Relaxed surfaces of Li2SnTeO6 (R3)

Miller indices refer to the conventional cell with roughly a = 5.1 Å, c = 13.8 Å. A slab's termination, or an adsorbate's site, needn't be the most stable one. Unless it was free, the lattice is the bulk crystal's, which may come from another functional.

A (2-1-16) slab (14 Li, 42 O, 7 Sn and 7 Te atoms), relaxed in r2SCAN+rVV10 with the first 25 atoms held:
70
Lattice="7.4321 0 0 -3.5068 8.1173 0 0 0 26.0724" pbc="T T F"
O 4.324 0.266 11.445
O 3.384 2.908 11.608
O 2.104 5.88 11.612
Te 0.326 6.563 11.736
Sn 4.075 6.577 11.696
O 0.62 1.934 11.944
O -1.466 7.19 12.094
Li 2.32 1.002 12.159
Li 5.986 0.981 12.22
O -0.357 4.805 12.158
O 4.324 5.083 13.138
O 5.611 2.579 13.306
O 3.384 7.725 13.302
Sn 0.15 3.275 13.389
Te 3.833 3.261 13.429
O 0.62 6.75 13.637
O 2.041 3.889 13.787
O 3.15 1.503 13.851
Li -1.446 5.797 13.913
Li 2.32 5.818 13.852
O 0.399 1.781 14.831
O -0.542 4.423 14.995
O -1.821 7.395 14.999
Sn 0.15 8.092 15.082
Te 3.833 8.078 15.122
Li 5.574 2.123 7.686
O -1.162 4.516 7.832
O -2.661 6.84 7.894
O 2.455 5.604 8.133
O -0.129 1.521 8.229
O 4.49 0.581 8.37
O 4.008 3.258 8.388
Te 4.421 5.11 8.393
Li 2.819 7.81 8.404
Li -0.942 7.843 8.523
Sn 0.622 4.96 8.616
O 1.03 3.496 9.83
O 2.092 1.045 9.876
Sn 4.061 1.666 9.94
O -0.078 6.334 9.859
Te 0.292 1.695 10.01
O 4.585 5.209 10.253
O 5.942 2.39 10.429
O 3.553 8.038 10.394
Li 1.988 4.039 11.303
Li 5.615 3.997 11.271
O 4.099 3.521 15.315
O 5.559 0.671 15.408
O 3.192 6.313 15.421
Li 5.779 2.61 15.494
Li 2.043 2.547 15.58
O 0.491 6.631 16.471
O 3.016 1.26 16.602
O 1.646 4.064 16.604
Sn 3.551 4.901 16.828
Te -0.119 4.859 16.858
O 0.272 0.137 17.032
O -0.926 3.089 17.148
O -1.932 5.461 17.1
Sn -0.464 1.541 18.184
Li -2.304 6.84 18.331
Te 3.194 1.402 18.436
O 3.081 5.885 18.467
Li 1.264 6.855 18.493
O 3.617 3.2 18.564
O 5.157 0.871 18.704
O 0.295 5.101 18.652
O 1.317 2.005 18.971
Li 1.956 4.245 19.044
O -0.653 7.856 19.087

A (2-1-16) slab (14 Li, 42 O, 7 Sn and 7 Te atoms), relaxed in r2SCAN+rVV10 with the first 30 atoms held:
70
Lattice="7.4321 0 0 -3.5068 8.1173 0 0 0 25.2157" pbc="T T F"
O 3.906 3.296 10.527
O 5.193 0.793 10.694
O 2.965 5.938 10.69
Sn -0.269 1.489 10.778
Te 3.415 1.475 10.818
O 0.201 4.964 11.026
O 1.622 2.103 11.176
Li 1.901 4.032 11.241
O -0.775 7.835 11.24
Li 5.568 4.011 11.302
O 3.906 8.113 12.22
O -0.96 2.637 12.384
O -2.239 5.609 12.388
Sn -0.269 6.305 12.471
Te 3.415 6.291 12.511
O 3.708 1.663 12.719
Li 5.408 0.731 12.934
O 2.731 4.533 12.934
O 1.622 6.919 12.87
Li 1.642 0.71 12.996
O -0.02 4.811 13.913
O 1.268 2.308 14.081
O -0.96 7.453 14.077
Te -0.511 2.99 14.205
Sn 3.238 3.004 14.165
O 3.708 6.479 14.412
O 6.238 1.232 14.627
O 5.129 3.618 14.563
Li -2.024 5.547 14.628
Li 1.642 5.526 14.689
O 0.253 1.676 6.876
O -1.697 7.569 6.973
Li 5.796 2.909 7.128
O 5.426 0.478 7.195
O -0.414 4.45 7.307
Li 1.929 2.915 7.418
O 3.903 3.336 7.402
O 3.373 6.309 7.536
Te 3.891 8.092 7.46
Sn 0.09 8.006 7.697
Sn 3.722 4.587 8.856
O 0.544 6.557 8.918
O 2.91 1.191 9.003
O 1.714 4.095 9.007
Te -0.1 4.713 9.078
O 0.103 0.09 9.336
O -0.779 2.958 9.54
O -1.919 5.371 9.476
Li 1.994 7.214 9.88
Li -2.191 7.022 10.23
O 3.437 1.519 15.633
O 1.235 7.014 15.75
O 2.59 4.19 15.797
Te -0.535 7.787 15.945
Sn 3.13 7.876 15.862
O -0.087 3.146 16.102
O 1.149 0.285 16.27
Li 1.559 2.151 16.282
O -1.323 6.016 16.267
Sn -0.787 4.491 17.327
O 6.232 0.532 17.632
Li 4.447 1.585 17.626
Te 2.89 4.347 17.63
O 3.302 6.129 17.817
O -0.202 8.007 17.766
O 4.85 3.789 17.871
Li 1.5 7.11 18.038
Li 0.651 0.298 18.139
O 0.978 4.966 18.131
O 2.5 2.654 18.176

A (0001) slab (12 Li, 36 O, 6 Sn and 6 Te atoms), relaxed in r2SCAN+rVV10 with the first 22 atoms held:
60
Lattice="5.1052 0 0 0 8.8425 0 0 0 27.8582" pbc="T T F"
Sn 0 2.947 11.666
Sn 2.553 7.369 11.666
O 4.394 1.343 12.681
O 1.745 3.134 12.681
O 4.071 4.365 12.681
O 1.842 5.764 12.681
O 4.298 7.555 12.681
O 1.518 8.787 12.681
Li 2.553 1.474 13.31
Li 0 5.895 13.31
Te 0 0 13.876
Te 2.553 4.421 13.876
O 3.484 0.146 14.872
O 0.937 1.331 14.872
O 3.237 2.944 14.872
O 0.931 4.567 14.872
O 3.49 5.753 14.872
O 0.684 7.365 14.872
Li 0 2.947 15.491
Li 2.553 7.369 15.491
Sn 2.553 1.474 16.192
Sn 0 5.895 16.192
Li 0.084 3.066 7.648
Li 2.558 7.153 7.768
O 1.869 0.165 8.144
O 4.196 1.47 8.114
O 4.202 4.538 8.14
O 4.394 7.201 8.135
O 1.856 2.898 8.157
O 1.475 5.718 8.253
Sn 0.073 8.803 8.946
Te 2.628 1.639 9.22
Te 5.028 5.728 9.291
O 3.462 0.099 10.295
O 0.96 1.415 10.34
O 0.827 7.349 10.342
O 3.48 6.024 10.406
O 3.433 2.817 10.456
O 0.68 4.468 10.5
Li 2.534 4.444 10.897
Li 5.101 8.841 11.406
O 4.304 1.655 17.185
O 4.382 4.304 17.194
O 4.071 7.355 17.172
O 1.845 8.706 17.226
O 1.575 2.827 17.315
O 1.723 6.052 17.256
Li 0.016 0.022 17.672
Te 5.085 2.987 18.424
Te 2.565 7.331 18.416
Li 2.582 4.441 18.567
Li 2.503 1.623 19.274
O 0.69 1.413 19.373
O 0.891 7.444 19.432
O 3.348 8.791 19.439
O 3.573 3.041 19.476
O 0.905 4.188 19.477
O 3.281 6.043 19.5
Li 5.096 5.742 19.746
Sn 5.043 8.839 20.587

A (11-20) slab (10 Li, 30 O, 5 Sn and 5 Te atoms), relaxed in r2SCAN+rVV10 with the first 16 atoms held:
50
Lattice="5.4012 0 0 0.5758 7.4098 0 0 0 26.4617" pbc="T T F"
O 5.303 1.699 11.411
O 3.776 4.044 11.658
O 2.01 6.755 11.664
O 4.819 6.722 12.245
O 1.158 4.049 12.472
O 2.593 1.845 12.569
Li 0.423 2.034 13.279
Te 2.862 3.622 13.279
Li 0.779 5.784 13.279
Sn 3.195 7.356 13.279
O 2.89 5.404 13.964
O 0.787 0.339 14.211
O 4.423 3.05 14.216
O 1.83 3.017 14.798
O 3.571 0.344 15.025
O 5.582 5.55 15.121
O 1.545 4.253 7.098
O 4.658 6.895 7.166
O 2.841 1.873 7.528
Li 4.841 1.266 7.59
Li 5.633 5.464 7.862
Te 2.727 3.608 8.315
Sn 3.175 7.312 8.286
O 4.527 3.224 8.918
O 0.77 0.4 9.032
O 2.943 5.386 9.028
O 1.853 2.983 9.841
O 3.579 0.4 9.983
O 5.609 5.552 9.989
Sn 5.575 3.649 10.716
Te 5.862 7.322 10.7
Li 3.189 2.029 10.824
Li 3.437 5.742 10.818
Li 3.245 2.088 15.734
Li 3.467 5.763 15.732
Te 5.855 7.335 15.842
Sn 5.659 3.649 15.873
O 5.313 1.71 16.532
O 2.044 6.701 16.631
O 3.815 4.125 16.655
O 2.613 1.911 17.504
O 4.853 6.804 17.459
O 1.097 4.013 17.754
Sn 2.491 0 18.24
Te 2.943 3.671 18.249
Li 5.496 1.869 18.708
Li 0.816 6.002 18.857
O 2.907 5.404 19
O 0.984 0.358 19.346
O 4.066 2.941 19.471

A (10-10) slab (14 Li, 42 O, 7 Sn and 7 Te atoms), relaxed in r2SCAN+rVV10 with the first 30 atoms held:
70
Lattice="5.1052 0 0 0 13.5782 0 0 0 23.4516" pbc="T T F"
O 1.745 3.18 10.087
O 3.484 9.897 10.128
Sn 0 2.165 10.274
O 3.237 5.371 10.278
Li 0 5.991 10.274
O 1.518 7.706 10.33
Te 0 8.901 10.274
Li 0 12.861 10.274
O 3.49 0.845 10.417
O 1.842 12.232 10.405
O 0.931 0.845 11.602
O 4.298 7.706 11.561
Li 2.553 3.809 11.748
Sn 2.553 6.691 11.748
Li 2.553 10.517 11.748
Te 2.553 13.427 11.748
O 0.684 9.897 11.751
O 4.071 12.232 11.804
O 4.394 3.18 11.879
O 0.937 5.371 11.89
O 1.745 12.232 13.035
O 3.484 5.371 13.076
O 3.237 0.845 13.225
Li 0 1.465 13.222
Te 0 4.375 13.222
Li 0 8.335 13.222
Sn 0 11.217 13.222
O 1.518 3.18 13.277
O 1.842 7.706 13.353
O 3.49 9.897 13.364
O 4.541 0.987 6.303
O 0.568 7.916 6.287
Li 2.175 8.833 6.314
Li 0.038 2.888 7.122
O 3.149 10.104 7.137
O 1.434 12.186 7.108
Li 4.84 9.455 7.313
O 1.865 3.235 7.436
O 3.489 5.416 7.378
Sn 5.071 6.607 7.518
Te 0.092 13.363 7.467
O 3.973 12.549 8.558
Te 2.56 4.357 8.737
O 0.993 5.459 8.728
Sn 2.529 10.996 8.742
O 0.806 0.849 8.805
Li 2.547 1.67 8.803
O 4.096 3.097 8.793
O 4.353 7.796 8.898
O 0.757 10.013 8.904
O 1.039 0.591 14.319
O 4.178 3.234 14.576
Li 2.562 6.109 14.582
O 0.925 9.955 14.619
Sn 2.478 2.038 14.697
O 0.806 5.322 14.668
Te 2.56 8.942 14.75
O 4.039 7.645 14.752
O 4.453 12.275 14.969
Li 2.631 11.858 15.62
Te 0.184 0.256 15.899
Sn 0.068 6.643 16.045
O 1.74 7.68 16.04
O 3.216 10.016 16.096
O 3.601 0.997 16.182
Li 5.015 10.747 16.171
O 1.101 2 16.338
Li 4.934 3.595 16.444
O 1.094 12.628 16.914
O 4.337 5.334 17.087

A (11-20) slab (14 Li, 42 O, 7 Sn and 7 Te atoms), relaxed in r2SCAN+rVV10 with the first 24 atoms held:
70
Lattice="5.4012 0 0 0.5758 7.4098 0 0 0 31.5669" pbc="T T F"
Li 0.423 2.034 13.279
Te 2.862 3.622 13.279
Li 0.779 5.784 13.279
Sn 3.195 7.356 13.279
O 2.89 5.404 13.964
O 0.787 0.339 14.211
O 4.423 3.05 14.216
O 1.83 3.017 14.798
O 3.571 0.344 15.025
O 5.582 5.55 15.121
Li 3.192 2.079 15.832
Sn 5.607 3.652 15.832
Li 3.411 5.739 15.832
Te 5.85 7.327 15.832
O 5.303 1.699 16.517
O 3.776 4.044 16.763
O 2.01 6.755 16.769
O 4.819 6.722 17.35
O 1.158 4.049 17.577
O 2.593 1.845 17.674
Li 0.423 2.034 18.385
Te 2.862 3.622 18.385
Li 0.779 5.784 18.385
Sn 3.195 7.356 18.385
O 1.568 4.254 7.084
O 4.655 6.881 7.155
O 2.854 1.869 7.524
Li 4.847 1.245 7.565
Li 5.634 5.448 7.841
Te 2.742 3.606 8.307
Sn 3.179 7.305 8.281
O 4.549 3.241 8.892
O 0.772 0.399 9.015
O 2.944 5.382 9.032
O 1.867 2.977 9.833
O 3.588 0.407 9.971
O 5.615 5.555 9.98
Sn 5.586 3.651 10.697
Te 5.869 7.326 10.687
Li 3.187 2.022 10.841
Li 3.446 5.734 10.819
O 5.306 1.708 11.388
O 2.033 6.786 11.64
O 3.787 4.023 11.652
O 4.83 6.717 12.237
O 1.163 4.056 12.456
O 2.585 1.84 12.595
O 2.877 5.41 19.049
O 0.77 0.338 19.303
O 4.427 3.051 19.332
O 1.84 3.022 19.918
O 3.568 0.312 20.145
O 5.556 5.532 20.268
Li 3.248 2.074 20.841
Li 3.47 5.742 20.827
Sn 5.66 3.632 20.997
Te 5.857 7.323 20.954
O 5.314 1.697 21.642
O 2.052 6.692 21.731
O 3.815 4.113 21.775
O 2.616 1.898 22.61
O 4.866 6.804 22.585
O 1.091 3.992 22.881
Sn 3.072 7.398 23.347
Te 2.94 3.656 23.365
Li 5.493 1.855 23.834
Li 0.818 5.999 23.987
O 2.906 5.393 24.111
O 0.994 0.35 24.46
O 4.054 2.922 24.593

A (10-10) slab (22 Li, 66 O, 11 Sn and 11 Te atoms), relaxed in r2SCAN+rVV10 with the first 47 atoms held:
110
Lattice="5.1052 0 0 0 13.5782 0 0 0 29.3466" pbc="T T F"
O 0.931 0.845 11.602
Li 2.553 3.809 11.748
Sn 2.553 6.691 11.748
Li 2.553 10.517 11.748
Te 2.553 13.427 11.748
O 0.684 9.897 11.751
O 4.071 12.232 11.804
O 4.394 3.18 11.879
O 0.937 5.371 11.89
O 1.745 12.232 13.035
O 3.484 5.371 13.076
O 3.237 0.845 13.225
Li 0 1.465 13.222
Te 0 4.375 13.222
Li 0 8.335 13.222
Sn 0 11.217 13.222
O 1.518 3.18 13.277
O 1.842 7.706 13.353
O 3.49 9.897 13.364
O 4.298 3.18 14.509
O 0.931 9.897 14.55
Sn 2.553 2.165 14.695
O 0.684 5.371 14.699
Li 2.553 5.991 14.695
Te 2.553 8.901 14.695
Li 2.553 12.861 14.695
O 0.937 0.845 14.838
O 4.071 7.706 14.751
O 4.394 12.232 14.826
O 3.484 0.845 16.023
O 1.745 7.706 15.982
Li 0 3.809 16.169
Sn 0 6.691 16.169
O 3.237 9.897 16.173
Li 0 10.517 16.169
O 1.518 12.232 16.225
Te 0 13.427 16.169
O 1.842 3.18 16.3
O 3.49 5.371 16.312
O 0.931 5.371 17.497
O 4.298 12.232 17.456
O 0.684 0.845 17.646
Li 2.553 1.465 17.643
Te 2.553 4.375 17.643
Li 2.553 8.335 17.643
Sn 2.553 11.217 17.643
O 4.071 3.18 17.699
O 4.558 0.912 6.349
O 0.593 7.888 6.361
Li 2.234 8.726 6.394
Li 0.056 2.83 7.137
O 3.179 10.045 7.179
O 1.496 12.182 7.169
Li 4.897 9.46 7.297
O 1.871 3.231 7.433
O 3.48 5.426 7.375
Te 0.139 13.338 7.544
Sn 5.064 6.597 7.596
O 4.05 12.481 8.631
Te 2.575 4.345 8.727
O 0.834 0.884 8.834
Li 2.586 1.665 8.827
O 4.113 3.082 8.789
O 0.992 5.438 8.788
Sn 2.552 10.959 8.76
O 4.288 7.809 8.939
O 0.769 9.973 8.925
O 1.791 3.165 10.103
O 3.284 5.334 10.23
Sn 0.032 2.209 10.313
Te 5.079 8.895 10.298
O 3.511 9.97 10.256
O 1.863 12.231 10.327
O 3.52 0.884 10.435
Li 0.009 6.016 10.397
O 1.465 7.693 10.352
Li 0.005 12.807 10.378
O 4.285 7.684 11.596
O 4.395 7.715 17.794
O 0.948 9.888 17.811
O 1.801 3.07 18.869
Li 5.077 6.083 18.9
O 3.325 5.447 19.033
O 3.511 9.937 18.994
Sn 5.095 2.22 19.139
Li 5.097 12.913 19.096
O 1.48 7.682 19.215
Te 5.099 8.895 19.154
O 3.545 0.818 19.252
O 1.857 12.252 19.309
O 1.009 5.132 20.102
O 0.97 0.969 20.534
O 4.141 7.801 20.499
Li 2.574 10.666 20.488
Sn 2.494 6.538 20.556
O 0.819 9.847 20.587
O 4.062 12.196 20.674
Te 2.586 13.497 20.666
O 4.414 3.25 20.831
Li 2.632 2.797 21.593
Te 0.188 4.799 21.708
O 3.26 0.991 22.007
O 3.607 5.518 22.041
Sn 0.096 11.195 21.957
O 1.757 12.252 21.969
Li 5.052 1.722 22.073
O 1.107 6.504 22.172
Li 4.952 8.154 22.337
O 1.094 3.584 22.724
O 4.395 9.885 23.021
